Relaxed structures from a DFT study of an adlayer of BH on Mo(110)

They can include metastable forms and reference structures, such as a clean host or a free molecule. Learned potentials proposed many of the starting structures, and made any amorphous part.

A slab (B9H9Mo64), relaxed in rev-vdW-DF2 with the first 32 atoms held:
82
Lattice="10.9074 0 0 -3.6358 10.2836 0 0 0 22.5" pbc="T T F"
Mo 0 0 6
Mo 2.727 0 6
Mo 5.454 0 6
Mo 8.181 0 6
Mo -0.909 2.571 6
Mo 1.818 2.571 6
Mo 4.545 2.571 6
Mo 7.272 2.571 6
Mo -1.818 5.142 6
Mo 0.909 5.142 6
Mo 3.636 5.142 6
Mo 6.363 5.142 6
Mo -2.727 7.713 6
Mo 0 7.713 6
Mo 2.727 7.713 6
Mo 5.454 7.713 6
Mo 0.909 1.285 8.226
Mo 3.636 1.285 8.226
Mo 6.363 1.285 8.226
Mo 9.089 1.285 8.226
Mo 0 3.856 8.226
Mo 2.727 3.856 8.226
Mo 5.454 3.856 8.226
Mo 8.181 3.856 8.226
Mo -0.909 6.427 8.226
Mo 1.818 6.427 8.226
Mo 4.545 6.427 8.226
Mo 7.272 6.427 8.226
Mo -1.818 8.998 8.226
Mo 0.909 8.998 8.226
Mo 3.636 8.998 8.226
Mo 6.363 8.998 8.226
Mo 1.817 2.587 10.443
Mo 7.272 2.582 10.44
Mo 0.92 5.132 10.448
Mo 6.37 5.123 10.443
Mo -0.002 7.729 10.436
Mo 5.45 7.723 10.44
Mo 4.539 10.277 10.441
Mo 7.261 10.25 10.444
Mo -0.908 2.579 10.484
Mo 4.544 2.591 10.518
Mo 3.642 5.129 10.466
Mo 9.088 5.12 10.474
Mo -2.716 7.723 10.475
Mo 2.726 7.737 10.479
Mo -0.909 10.278 10.457
Mo 1.802 10.276 10.49
Mo 0.947 1.24 12.608
Mo 6.454 1.288 12.599
Mo 9.063 1.311 12.615
Mo -0.819 6.408 12.585
Mo 1.772 6.448 12.603
Mo 4.618 6.419 12.569
Mo 7.222 6.406 12.601
Mo 6.331 9.021 12.648
Mo 3.531 1.304 12.672
Mo 0.027 3.82 12.733
Mo 5.482 3.778 12.733
Mo 8.199 3.915 12.719
Mo -1.82 8.918 12.736
Mo 3.635 8.953 12.716
Mo 0.883 9.087 12.724
Mo 2.708 3.947 12.799
B 10.52 0.279 14.084
B 5.06 0.434 14.146
B 8.711 5.555 14.144
B -2.243 7.22 14.149
B 3.208 7.299 14.145
B 5.043 2.101 14.173
B 1.491 2.64 14.221
B 3.237 5.652 14.162
B -0.264 2.001 14.338
H 8.47 4.485 14.748
H 3.456 8.371 14.736
H 6.567 9.562 14.748
H 5.194 3.139 14.833
H 3.082 4.586 14.769
H -2.043 8.286 14.766
H 1.191 9.656 14.761
H 1.905 2.756 15.343
H -0.65 2.377 15.416

A slab (B12H12Mo64), relaxed in rev-vdW-DF2 with the first 32 atoms held:
88
Lattice="10.9074 0 0 -3.6358 10.2836 0 0 0 22.5" pbc="T T F"
Mo 0 0 6
Mo 2.727 0 6
Mo 5.454 0 6
Mo 8.181 0 6
Mo -0.909 2.571 6
Mo 1.818 2.571 6
Mo 4.545 2.571 6
Mo 7.272 2.571 6
Mo -1.818 5.142 6
Mo 0.909 5.142 6
Mo 3.636 5.142 6
Mo 6.363 5.142 6
Mo -2.727 7.713 6
Mo 0 7.713 6
Mo 2.727 7.713 6
Mo 5.454 7.713 6
Mo 0.909 1.285 8.226
Mo 3.636 1.285 8.226
Mo 6.363 1.285 8.226
Mo 9.089 1.285 8.226
Mo 0 3.856 8.226
Mo 2.727 3.856 8.226
Mo 5.454 3.856 8.226
Mo 8.181 3.856 8.226
Mo -0.909 6.427 8.226
Mo 1.818 6.427 8.226
Mo 4.545 6.427 8.226
Mo 7.272 6.427 8.226
Mo -1.818 8.998 8.226
Mo 0.909 8.998 8.226
Mo 3.636 8.998 8.226
Mo 6.363 8.998 8.226
Mo 1.822 2.574 10.445
Mo 4.541 2.567 10.446
Mo 6.374 5.155 10.44
Mo 7.26 10.27 10.44
Mo 5.456 0.003 10.455
Mo 8.168 0 10.463
Mo 7.271 2.586 10.459
Mo 9.999 2.556 10.459
Mo -1.805 5.142 10.462
Mo 0.907 5.139 10.456
Mo 3.631 5.154 10.465
Mo -0.01 7.692 10.462
Mo 2.736 7.733 10.465
Mo 5.462 7.718 10.455
Mo 8.172 7.708 10.456
Mo -0.905 10.271 10.466
Mo 0.978 1.298 12.644
Mo 9.053 1.308 12.637
Mo 5.384 3.842 12.647
Mo 8.217 3.833 12.634
Mo 4.565 6.393 12.632
Mo -1.837 9.03 12.634
Mo 6.37 9.041 12.649
Mo 3.598 1.281 12.719
Mo 6.399 1.299 12.695
Mo -0.035 3.842 12.696
Mo 2.766 3.86 12.716
Mo 1.738 6.423 12.68
Mo 7.264 6.384 12.65
Mo -0.917 6.458 12.695
Mo 0.986 9.005 12.673
Mo 3.641 8.967 12.699
B 10.579 0.292 14.076
B 6.697 4.846 14.076
B 3.114 7.371 14.116
B -0.372 8.045 14.115
B 5.011 0.358 14.308
B 5.009 2.245 14.31
B 1.363 2.89 14.307
B 1.362 4.777 14.31
B -0.285 2.026 14.364
B 6.655 3.112 14.364
B 3.004 5.649 14.374
B -0.266 9.769 14.375
H 6.963 5.894 14.707
H 6.676 9.53 14.709
H -0.659 7.067 14.817
H 3.39 8.355 14.816
H 5.424 0.123 15.416
H -0.762 2.304 15.436
H 4.587 2.465 15.419
H 1.78 2.672 15.419
H 7.128 2.839 15.438
H 0.938 5.013 15.414
H 3.485 5.354 15.439
H -0.758 10.067 15.434

A slab (B12H12Mo64), relaxed in rev-vdW-DF2 with the first 32 atoms held:
88
Lattice="10.9074 0 0 -3.6358 10.2836 0 0 0 22.5" pbc="T T F"
Mo 0 0 6
Mo 2.727 0 6
Mo 5.454 0 6
Mo 8.181 0 6
Mo -0.909 2.571 6
Mo 1.818 2.571 6
Mo 4.545 2.571 6
Mo 7.272 2.571 6
Mo -1.818 5.142 6
Mo 0.909 5.142 6
Mo 3.636 5.142 6
Mo 6.363 5.142 6
Mo -2.727 7.713 6
Mo 0 7.713 6
Mo 2.727 7.713 6
Mo 5.454 7.713 6
Mo 0.909 1.285 8.226
Mo 3.636 1.285 8.226
Mo 6.363 1.285 8.226
Mo 9.089 1.285 8.226
Mo 0 3.856 8.226
Mo 2.727 3.856 8.226
Mo 5.454 3.856 8.226
Mo 8.181 3.856 8.226
Mo -0.909 6.427 8.226
Mo 1.818 6.427 8.226
Mo 4.545 6.427 8.226
Mo 7.272 6.427 8.226
Mo -1.818 8.998 8.226
Mo 0.909 8.998 8.226
Mo 3.636 8.998 8.226
Mo 6.363 8.998 8.226
Mo 0.011 0.006 10.391
Mo 1.8 2.564 10.423
Mo 7.289 2.585 10.44
Mo 3.636 5.161 10.423
Mo 5.452 7.7 10.391
Mo 1.811 10.263 10.44
Mo 8.164 0.012 10.487
Mo 9.997 2.545 10.482
Mo 4.56 2.56 10.489
Mo -1.8 5.144 10.477
Mo 0.917 5.136 10.501
Mo 6.367 5.138 10.488
Mo 0.004 7.695 10.477
Mo 2.751 7.723 10.482
Mo 8.178 7.714 10.476
Mo -0.904 10.281 10.488
Mo 3.678 1.262 12.645
Mo 2.819 3.792 12.584
Mo 5.489 3.825 12.645
Mo 6.296 9.046 12.559
Mo 0.934 1.29 12.697
Mo 6.401 1.258 12.662
Mo 9.136 1.269 12.672
Mo -0.018 3.906 12.729
Mo 8.175 3.857 12.684
Mo 1.765 6.428 12.73
Mo 4.549 6.402 12.697
Mo 7.233 6.437 12.679
Mo -1.016 6.503 12.69
Mo -1.84 9.031 12.679
Mo 0.906 9.004 12.684
Mo 3.667 8.96 12.672
B 1.487 2.908 14.146
B 3.207 5.342 14.146
B 5.425 0.061 14.17
B 7.204 2.578 14.17
B 0.284 5.584 14.238
B 5.684 7.705 14.19
B 7.478 8.21 14.244
B -3.551 10.069 14.19
H 1.401 1.675 14.502
H 4.342 5.834 14.502
H -0.715 6.29 14.592
H 7.964 3.443 14.683
H 1.226 9.34 14.683
B 6.265 1.354 14.874
B 2.539 3.989 15.027
B 0.732 4.154 15.107
B 1.781 5.638 15.108
H 0.03 0.129 15.341
H 5.342 7.642 15.341
H 7.96 7.868 15.292
H 3.227 3.503 15.886
H 0.053 3.808 16.038
H 1.881 6.393 16.038
H 6.197 1.403 16.073

A slab (B12H12Mo64), relaxed in rev-vdW-DF2 with the first 32 atoms held:
88
Lattice="10.9074 0 0 -3.6358 10.2836 0 0 0 22.5" pbc="T T F"
Mo 0 0 6
Mo 2.727 0 6
Mo 5.454 0 6
Mo 8.181 0 6
Mo -0.909 2.571 6
Mo 1.818 2.571 6
Mo 4.545 2.571 6
Mo 7.272 2.571 6
Mo -1.818 5.142 6
Mo 0.909 5.142 6
Mo 3.636 5.142 6
Mo 6.363 5.142 6
Mo -2.727 7.713 6
Mo 0 7.713 6
Mo 2.727 7.713 6
Mo 5.454 7.713 6
Mo 0.909 1.285 8.226
Mo 3.636 1.285 8.226
Mo 6.363 1.285 8.226
Mo 9.089 1.285 8.226
Mo 0 3.856 8.226
Mo 2.727 3.856 8.226
Mo 5.454 3.856 8.226
Mo 8.181 3.856 8.226
Mo -0.909 6.427 8.226
Mo 1.818 6.427 8.226
Mo 4.545 6.427 8.226
Mo 7.272 6.427 8.226
Mo -1.818 8.998 8.226
Mo 0.909 8.998 8.226
Mo 3.636 8.998 8.226
Mo 6.363 8.998 8.226
Mo 1.776 2.568 10.426
Mo 7.279 2.578 10.449
Mo 9.999 2.562 10.429
Mo 3.636 5.174 10.431
Mo 5.474 7.717 10.441
Mo -3.63 10.281 10.399
Mo 8.16 0.007 10.476
Mo 4.539 2.577 10.489
Mo -1.798 5.141 10.473
Mo 0.913 5.14 10.508
Mo 6.345 5.131 10.464
Mo -2.709 7.723 10.457
Mo 0.012 7.696 10.493
Mo 2.761 7.701 10.474
Mo -0.903 10.278 10.468
Mo 1.815 10.261 10.47
Mo 0.885 1.317 12.624
Mo 9.136 1.253 12.6
Mo 2.802 3.824 12.599
Mo 7.261 6.362 12.616
Mo 6.391 9.045 12.605
Mo 3.587 1.291 12.661
Mo 6.275 1.289 12.686
Mo 5.448 3.814 12.664
Mo 8.164 3.808 12.668
Mo -0.033 3.904 12.719
Mo 1.78 6.43 12.736
Mo -1.025 6.495 12.719
Mo -1.846 9.028 12.679
Mo 0.934 9.031 12.694
Mo 3.78 8.953 12.697
Mo 4.611 6.392 12.771
B 7.642 2.256 14.09
B 1.473 2.852 14.144
B 7.8 7.884 14.079
H 2.495 8.55 14.149
B 3.221 5.329 14.188
B 0.298 5.564 14.235
B 2.456 9.88 14.239
B 4.662 0.396 14.346
B 6.098 7.507 14.264
B 7.57 0.542 14.422
H 1.327 1.626 14.51
H 4.321 5.851 14.591
H -0.695 6.263 14.608
H 7.949 3.308 14.702
H -2.261 8.527 14.737
B 2.525 3.953 15.031
B 0.726 4.125 15.099
B 1.776 5.601 15.128
H 4.088 0.96 15.251
H 5.643 7.575 15.376
H 7.995 0.334 15.535
H 3.206 3.46 15.89
H 0.038 3.774 16.02
H 1.863 6.344 16.07

A slab (B12H12Mo64), relaxed in rev-vdW-DF2 with the first 32 atoms held:
88
Lattice="10.9074 0 0 -3.6358 10.2836 0 0 0 22.5" pbc="T T F"
Mo 0 0 6
Mo 2.727 0 6
Mo 5.454 0 6
Mo 8.181 0 6
Mo -0.909 2.571 6
Mo 1.818 2.571 6
Mo 4.545 2.571 6
Mo 7.272 2.571 6
Mo -1.818 5.142 6
Mo 0.909 5.142 6
Mo 3.636 5.142 6
Mo 6.363 5.142 6
Mo -2.727 7.713 6
Mo 0 7.713 6
Mo 2.727 7.713 6
Mo 5.454 7.713 6
Mo 0.909 1.285 8.226
Mo 3.636 1.285 8.226
Mo 6.363 1.285 8.226
Mo 9.089 1.285 8.226
Mo 0 3.856 8.226
Mo 2.727 3.856 8.226
Mo 5.454 3.856 8.226
Mo 8.181 3.856 8.226
Mo -0.909 6.427 8.226
Mo 1.818 6.427 8.226
Mo 4.545 6.427 8.226
Mo 7.272 6.427 8.226
Mo -1.818 8.998 8.226
Mo 0.909 8.998 8.226
Mo 3.636 8.998 8.226
Mo 6.363 8.998 8.226
Mo 8.185 0.001 10.441
Mo 1.812 2.565 10.445
Mo 3.631 5.144 10.422
Mo 2.723 7.71 10.442
Mo 5.455 7.718 10.42
Mo -3.628 10.281 10.447
Mo 2.739 0.019 10.467
Mo 5.474 0.019 10.465
Mo -0.906 2.579 10.465
Mo 4.545 2.583 10.475
Mo 7.274 2.561 10.478
Mo 0.904 5.145 10.461
Mo 6.346 5.124 10.461
Mo 9.081 5.12 10.456
Mo -0.001 7.725 10.455
Mo 8.184 7.701 10.453
Mo 6.366 1.302 12.647
Mo 9.071 1.31 12.646
Mo 2.758 3.825 12.623
Mo 5.438 3.844 12.648
Mo 4.585 6.403 12.624
Mo 7.241 6.453 12.642
Mo 3.6 9.023 12.643
Mo 3.675 1.243 12.694
Mo 0.963 1.253 12.685
Mo -0.025 3.87 12.707
Mo 8.142 3.907 12.695
Mo -0.832 6.444 12.687
Mo 1.811 6.432 12.685
Mo -1.898 8.971 12.718
Mo 0.922 9.007 12.658
Mo 6.374 8.991 12.656
B 8.75 5.456 14.114
B -0.563 9.952 14.193
B 10.389 0.35 14.281
B -0.375 2.188 14.289
B 1.389 2.884 14.277
B 1.522 4.722 14.298
B 3.264 5.408 14.251
B 3.284 7.319 14.272
B -0.532 8.143 14.333
B 4.964 8.059 14.257
B 4.995 9.964 14.264
B -2.122 7.198 14.377
H 8.434 4.493 14.822
H 3.131 0.333 15.202
H 10.78 0.027 15.375
H -0.771 2.52 15.378
H 1.739 2.592 15.394
H 1.076 5.074 15.359
H 3.628 5.186 15.38
H 2.822 7.571 15.355
H 5.395 7.828 15.36
H -0.057 7.962 15.428
H 4.596 10.222 15.372
H -2.606 7.418 15.461

A slab (B16H16Mo64), relaxed in rev-vdW-DF2 with the first 32 atoms held:
96
Lattice="10.9074 0 0 -3.6358 10.2836 0 0 0 22.5" pbc="T T F"
Mo 0 0 6
Mo 2.727 0 6
Mo 5.454 0 6
Mo 8.181 0 6
Mo -0.909 2.571 6
Mo 1.818 2.571 6
Mo 4.545 2.571 6
Mo 7.272 2.571 6
Mo -1.818 5.142 6
Mo 0.909 5.142 6
Mo 3.636 5.142 6
Mo 6.363 5.142 6
Mo -2.727 7.713 6
Mo 0 7.713 6
Mo 2.727 7.713 6
Mo 5.454 7.713 6
Mo 0.909 1.285 8.226
Mo 3.636 1.285 8.226
Mo 6.363 1.285 8.226
Mo 9.089 1.285 8.226
Mo 0 3.856 8.226
Mo 2.727 3.856 8.226
Mo 5.454 3.856 8.226
Mo 8.181 3.856 8.226
Mo -0.909 6.427 8.226
Mo 1.818 6.427 8.226
Mo 4.545 6.427 8.226
Mo 7.272 6.427 8.226
Mo -1.818 8.998 8.226
Mo 0.909 8.998 8.226
Mo 3.636 8.998 8.226
Mo 6.363 8.998 8.226
Mo -0.001 0.001 10.427
Mo 5.453 0.001 10.427
Mo 1.817 2.572 10.427
Mo 7.271 2.572 10.427
Mo -1.819 5.142 10.428
Mo 3.635 5.143 10.427
Mo -0.001 7.714 10.427
Mo 5.453 7.713 10.427
Mo 2.721 0.004 10.471
Mo 8.175 0.004 10.471
Mo 4.54 2.575 10.471
Mo 9.993 2.575 10.471
Mo 0.904 5.146 10.472
Mo 6.357 5.146 10.471
Mo 2.721 7.716 10.471
Mo 8.175 7.717 10.471
Mo 0.931 1.269 12.647
Mo 6.385 1.269 12.647
Mo 2.749 3.84 12.647
Mo 8.203 3.84 12.647
Mo -0.887 6.41 12.647
Mo 4.567 6.41 12.647
Mo 0.931 8.982 12.647
Mo 6.385 8.982 12.647
Mo 3.618 1.297 12.726
Mo 9.072 1.297 12.725
Mo -0.018 3.868 12.726
Mo 5.436 3.868 12.726
Mo 1.8 6.439 12.726
Mo 7.254 6.439 12.726
Mo -1.836 9.009 12.726
Mo 3.618 9.01 12.725
B 5.086 0.26 14.275
B 10.54 0.259 14.275
B -0.28 2.126 14.334
B 5.173 2.127 14.334
B 1.452 2.829 14.275
B 6.904 2.83 14.275
B 1.538 4.697 14.334
B 6.991 4.697 14.334
B 3.27 5.4 14.275
B 8.724 5.4 14.275
B -2.098 7.267 14.334
B 3.356 7.268 14.334
B -0.366 7.971 14.275
B 5.087 7.972 14.275
B -0.281 9.839 14.334
B 5.173 9.839 14.334
H 5.43 0.019 15.41
H 10.884 0.018 15.41
H -0.752 2.463 15.388
H 4.701 2.463 15.388
H 1.796 2.589 15.41
H 7.248 2.59 15.41
H 1.065 5.034 15.387
H 6.519 5.035 15.387
H 3.614 5.16 15.41
H 9.066 5.16 15.41
H -2.571 7.604 15.387
H 2.883 7.604 15.388
H -0.023 7.732 15.41
H 5.431 7.732 15.41
H -0.754 10.175 15.387
H 4.701 10.176 15.387

A slab (B17H17Mo64), relaxed in rev-vdW-DF2 with the first 32 atoms held:
98
Lattice="10.9074 0 0 -3.6358 10.2836 0 0 0 22.5" pbc="T T F"
Mo 0 0 6
Mo 2.727 0 6
Mo 5.454 0 6
Mo 8.181 0 6
Mo -0.909 2.571 6
Mo 1.818 2.571 6
Mo 4.545 2.571 6
Mo 7.272 2.571 6
Mo -1.818 5.142 6
Mo 0.909 5.142 6
Mo 3.636 5.142 6
Mo 6.363 5.142 6
Mo -2.727 7.713 6
Mo 0 7.713 6
Mo 2.727 7.713 6
Mo 5.454 7.713 6
Mo 0.909 1.285 8.226
Mo 3.636 1.285 8.226
Mo 6.363 1.285 8.226
Mo 9.089 1.285 8.226
Mo 0 3.856 8.226
Mo 2.727 3.856 8.226
Mo 5.454 3.856 8.226
Mo 8.181 3.856 8.226
Mo -0.909 6.427 8.226
Mo 1.818 6.427 8.226
Mo 4.545 6.427 8.226
Mo 7.272 6.427 8.226
Mo -1.818 8.998 8.226
Mo 0.909 8.998 8.226
Mo 3.636 8.998 8.226
Mo 6.363 8.998 8.226
Mo 10.904 0.001 10.431
Mo 1.809 2.583 10.43
Mo 4.533 2.589 10.421
Mo 6.359 5.12 10.445
Mo -2.716 7.706 10.408
Mo 5.431 7.724 10.448
Mo -0.901 10.275 10.4
Mo 1.812 10.258 10.448
Mo 7.303 2.562 10.474
Mo 9.989 2.579 10.467
Mo -1.814 5.139 10.476
Mo 0.9 5.142 10.466
Mo 3.627 5.142 10.459
Mo 0.008 7.701 10.47
Mo 2.72 7.71 10.467
Mo 4.528 10.279 10.479
Mo 0.984 1.264 12.641
Mo 3.564 1.31 12.631
Mo 6.263 1.309 12.617
Mo 7.243 6.504 12.626
Mo -1.829 9.027 12.633
Mo -0.03 3.823 12.698
Mo 2.754 3.848 12.682
Mo 5.447 3.869 12.682
Mo -0.924 6.384 12.738
Mo 4.568 6.392 12.679
Mo 1.81 6.473 12.706
Mo 6.437 8.949 12.663
Mo 0.92 8.999 12.715
Mo 9.153 1.229 12.761
Mo 8.083 3.855 12.799
Mo 3.696 9.069 12.829
B 7.594 0.572 14.24
B 7.633 2.181 14.235
B 4.723 2.292 14.189
B 6.595 5.167 14.187
B 10.666 0.227 14.285
B -0.284 2.116 14.335
B 1.351 2.919 14.301
B 1.369 4.798 14.285
B 3.111 5.492 14.311
B 8.38 5.64 14.344
B 3.239 7.345 14.329
B -2.321 7.476 14.274
B 5.067 7.926 14.314
B -0.565 8.107 14.294
B -0.533 9.978 14.274
B 4.737 0.506 14.358
B 5.255 9.764 14.508
H 7.974 3.276 14.715
H 4.85 2.884 15.229
H 7.45 1.42 15.323
H 6.121 4.966 15.273
H -3.342 10.245 15.327
H 1.826 2.647 15.375
H 0.988 5.069 15.398
H 3.526 5.172 15.394
H 5.465 7.511 15.37
H -2.68 7.771 15.387
H -0.146 7.827 15.389
H -0.939 10.224 15.383
H 5.155 0.255 15.457
H -0.654 2.336 15.461
H 8.718 5.336 15.457
H 2.93 7.615 15.463
H 5.354 9.824 15.713

A slab (B17H17Mo64), relaxed in rev-vdW-DF2 with the first 32 atoms held:
98
Lattice="10.9074 0 0 -3.6358 10.2836 0 0 0 22.5" pbc="T T F"
Mo 0 0 6
Mo 2.727 0 6
Mo 5.454 0 6
Mo 8.181 0 6
Mo -0.909 2.571 6
Mo 1.818 2.571 6
Mo 4.545 2.571 6
Mo 7.272 2.571 6
Mo -1.818 5.142 6
Mo 0.909 5.142 6
Mo 3.636 5.142 6
Mo 6.363 5.142 6
Mo -2.727 7.713 6
Mo 0 7.713 6
Mo 2.727 7.713 6
Mo 5.454 7.713 6
Mo 0.909 1.285 8.226
Mo 3.636 1.285 8.226
Mo 6.363 1.285 8.226
Mo 9.089 1.285 8.226
Mo 0 3.856 8.226
Mo 2.727 3.856 8.226
Mo 5.454 3.856 8.226
Mo 8.181 3.856 8.226
Mo -0.909 6.427 8.226
Mo 1.818 6.427 8.226
Mo 4.545 6.427 8.226
Mo 7.272 6.427 8.226
Mo -1.818 8.998 8.226
Mo 0.909 8.998 8.226
Mo 3.636 8.998 8.226
Mo 6.363 8.998 8.226
Mo 10.903 0.008 10.437
Mo 1.816 2.575 10.44
Mo 4.538 2.575 10.433
Mo 3.631 5.142 10.439
Mo 6.366 5.145 10.431
Mo -2.718 7.706 10.431
Mo 5.444 7.714 10.437
Mo -0.911 10.279 10.431
Mo 8.174 0.004 10.482
Mo 7.287 2.57 10.462
Mo 9.993 2.574 10.458
Mo -1.812 5.133 10.461
Mo 0.906 5.144 10.453
Mo 0.01 7.71 10.461
Mo 2.722 7.716 10.458
Mo 1.824 10.269 10.462
Mo 0.943 1.281 12.65
Mo 4.56 6.397 12.65
Mo 6.429 8.951 12.637
Mo 3.577 1.31 12.67
Mo 6.308 1.325 12.692
Mo -0.041 3.839 12.698
Mo 2.747 3.842 12.68
Mo 8.177 3.833 12.701
Mo 5.411 3.904 12.67
Mo -0.877 6.405 12.697
Mo 7.251 6.446 12.662
Mo 1.821 6.472 12.699
Mo -1.843 9.011 12.662
Mo 0.93 9.01 12.7
Mo 9.07 1.229 12.784
Mo 3.681 9.036 12.785
B 10.622 0.237 14.28
B -0.371 2.179 14.327
B 4.925 2.302 14.307
B 1.332 2.921 14.3
B 1.404 4.792 14.292
B 6.809 4.856 14.281
B 3.144 5.483 14.301
B 8.566 5.503 14.298
B 3.277 7.335 14.327
B -2.223 7.356 14.298
B 5.135 7.903 14.28
B -0.515 8.085 14.298
B -0.488 9.957 14.281
B 4.828 0.449 14.356
B 7.485 0.492 14.378
B 6.637 3.015 14.356
B 5.295 9.753 14.438
H 0.279 0.037 15.324
H 5.514 7.438 15.324
H 1.764 2.627 15.387
H 4.502 2.599 15.399
H 1.004 5.074 15.395
H 3.564 5.173 15.387
H 6.398 5.176 15.369
H 8.95 5.199 15.4
H -2.645 7.655 15.387
H -0.1 7.824 15.401
H -0.927 10.239 15.368
H 5.111 0.145 15.482
H 7.212 0.69 15.524
H -0.747 2.381 15.454
H 7.017 2.847 15.482
H 2.96 7.624 15.454
H 5.398 9.68 15.638

A slab (B17H17Mo64), relaxed in rev-vdW-DF2 with the first 32 atoms held:
98
Lattice="10.9074 0 0 -3.6358 10.2836 0 0 0 22.5" pbc="T T F"
Mo 0 0 6
Mo 2.727 0 6
Mo 5.454 0 6
Mo 8.181 0 6
Mo -0.909 2.571 6
Mo 1.818 2.571 6
Mo 4.545 2.571 6
Mo 7.272 2.571 6
Mo -1.818 5.142 6
Mo 0.909 5.142 6
Mo 3.636 5.142 6
Mo 6.363 5.142 6
Mo -2.727 7.713 6
Mo 0 7.713 6
Mo 2.727 7.713 6
Mo 5.454 7.713 6
Mo 0.909 1.285 8.226
Mo 3.636 1.285 8.226
Mo 6.363 1.285 8.226
Mo 9.089 1.285 8.226
Mo 0 3.856 8.226
Mo 2.727 3.856 8.226
Mo 5.454 3.856 8.226
Mo 8.181 3.856 8.226
Mo -0.909 6.427 8.226
Mo 1.818 6.427 8.226
Mo 4.545 6.427 8.226
Mo 7.272 6.427 8.226
Mo -1.818 8.998 8.226
Mo 0.909 8.998 8.226
Mo 3.636 8.998 8.226
Mo 6.363 8.998 8.226
Mo -0.002 0.011 10.442
Mo 2.726 0.02 10.427
Mo 4.54 2.555 10.435
Mo 6.374 5.134 10.405
Mo -0.009 7.688 10.448
Mo 8.181 7.709 10.405
Mo 8.186 -0.001 10.453
Mo -0.905 2.574 10.455
Mo 1.825 2.571 10.473
Mo 7.287 2.572 10.452
Mo -1.805 5.133 10.468
Mo 0.912 5.142 10.467
Mo 3.621 5.149 10.455
Mo 2.721 7.716 10.489
Mo 5.435 7.727 10.457
Mo 1.853 10.277 10.467
Mo 5.434 3.904 12.613
Mo 7.249 6.446 12.622
Mo -1.897 9.019 12.631
Mo 0.796 8.993 12.613
Mo 0.953 1.28 12.694
Mo 3.684 1.266 12.712
Mo 6.369 1.285 12.678
Mo 9.075 1.268 12.687
Mo 2.758 3.817 12.684
Mo 8.196 3.832 12.719
Mo 0.006 3.909 12.694
Mo -0.906 6.426 12.722
Mo 4.617 6.388 12.666
Mo 6.401 8.99 12.665
Mo 1.864 6.508 12.807
Mo 3.584 9.004 12.888
B 4.896 2.51 14.198
B -0.704 9.982 14.225
B 1.889 10.096 14.246
B 10.416 0.377 14.314
B -0.45 2.252 14.281
B 1.279 2.951 14.318
B 6.617 3.04 14.307
B 1.404 4.81 14.324
B 6.776 4.874 14.266
B 3.21 5.409 14.325
B 8.507 5.546 14.295
B -2.407 7.417 14.252
B 5.124 7.999 14.309
B -0.767 8.2 14.356
B 2.017 8.299 14.399
B 5.123 9.897 14.364
B 3.454 7.225 14.478
H 2.956 0.265 15.285
H 4.381 2.338 15.269
H 3.668 4.883 15.305
H 5.709 7.764 15.334
H 0.015 0.092 15.369
H 5.554 0.256 15.359
H -0.832 2.519 15.396
H 1.722 2.629 15.389
H 7.022 2.647 15.372
H 6.419 5.151 15.386
H 8.94 5.272 15.384
H 8.108 7.655 15.369
H 1.09 5.061 15.463
H -0.384 7.93 15.459
H 1.667 8.201 15.543
H 4.79 10.157 15.493
H 3.562 7.113 15.675

A slab (B17H17Mo64), relaxed in rev-vdW-DF2 with the first 32 atoms held:
98
Lattice="10.9074 0 0 -3.6358 10.2836 0 0 0 22.5" pbc="T T F"
Mo 0 0 6
Mo 2.727 0 6
Mo 5.454 0 6
Mo 8.181 0 6
Mo -0.909 2.571 6
Mo 1.818 2.571 6
Mo 4.545 2.571 6
Mo 7.272 2.571 6
Mo -1.818 5.142 6
Mo 0.909 5.142 6
Mo 3.636 5.142 6
Mo 6.363 5.142 6
Mo -2.727 7.713 6
Mo 0 7.713 6
Mo 2.727 7.713 6
Mo 5.454 7.713 6
Mo 0.909 1.285 8.226
Mo 3.636 1.285 8.226
Mo 6.363 1.285 8.226
Mo 9.089 1.285 8.226
Mo 0 3.856 8.226
Mo 2.727 3.856 8.226
Mo 5.454 3.856 8.226
Mo 8.181 3.856 8.226
Mo -0.909 6.427 8.226
Mo 1.818 6.427 8.226
Mo 4.545 6.427 8.226
Mo 7.272 6.427 8.226
Mo -1.818 8.998 8.226
Mo 0.909 8.998 8.226
Mo 3.636 8.998 8.226
Mo 6.363 8.998 8.226
Mo 2.729 0.001 10.411
Mo 4.535 2.578 10.416
Mo 9.999 2.559 10.446
Mo 0.92 5.143 10.44
Mo 6.366 5.139 10.415
Mo -2.714 7.695 10.396
Mo 4.535 10.282 10.445
Mo 0.008 0.007 10.463
Mo 1.808 2.568 10.475
Mo 7.286 2.574 10.479
Mo -1.808 5.128 10.485
Mo 3.631 5.142 10.463
Mo 0.022 7.697 10.47
Mo 2.746 7.721 10.459
Mo 5.456 7.71 10.46
Mo 1.823 10.274 10.471
Mo 3.566 1.303 12.645
Mo 5.401 3.913 12.649
Mo 7.262 6.444 12.626
Mo 6.455 8.946 12.643
Mo -1.785 8.98 12.583
Mo 9.055 1.231 12.706
Mo 6.277 1.327 12.712
Mo -0.043 3.836 12.662
Mo 2.733 3.837 12.74
Mo 8.172 3.832 12.747
Mo -0.881 6.389 12.73
Mo 4.583 6.423 12.72
Mo 1.817 6.462 12.668
Mo 0.938 9.002 12.723
Mo 3.65 9.051 12.714
Mo 0.928 1.234 12.775
B -2.363 7.472 14.25
B -0.627 2.365 14.307
B 4.793 2.388 14.276
B 1.277 4.892 14.269
B 6.68 4.953 14.262
B 3.037 5.567 14.334
B 8.432 5.599 14.333
B 3.177 7.418 14.301
B 4.987 8.054 14.345
B -0.622 8.154 14.317
B 5.249 9.826 14.327
B -0.571 10.006 14.262
B 4.731 0.518 14.39
B 7.478 0.518 14.353
B 10.317 0.472 14.414
B 1.167 3.039 14.358
B 6.501 3.106 14.393
H 0.612 0.21 14.6
H 4.422 2.626 15.404
H 1.584 2.677 15.424
H 0.934 5.141 15.402
H 3.484 5.23 15.398
H 6.34 5.225 15.39
H 8.9 5.272 15.392
H -2.723 7.733 15.376
H 2.863 7.709 15.431
H 5.382 7.73 15.438
H -0.153 7.81 15.371
H -0.943 10.227 15.392
H 6.058 10.23 15.438
H 5.083 0.197 15.488
H 7.309 0.734 15.524
H 9.99 2.52 15.474
H 6.941 2.886 15.483
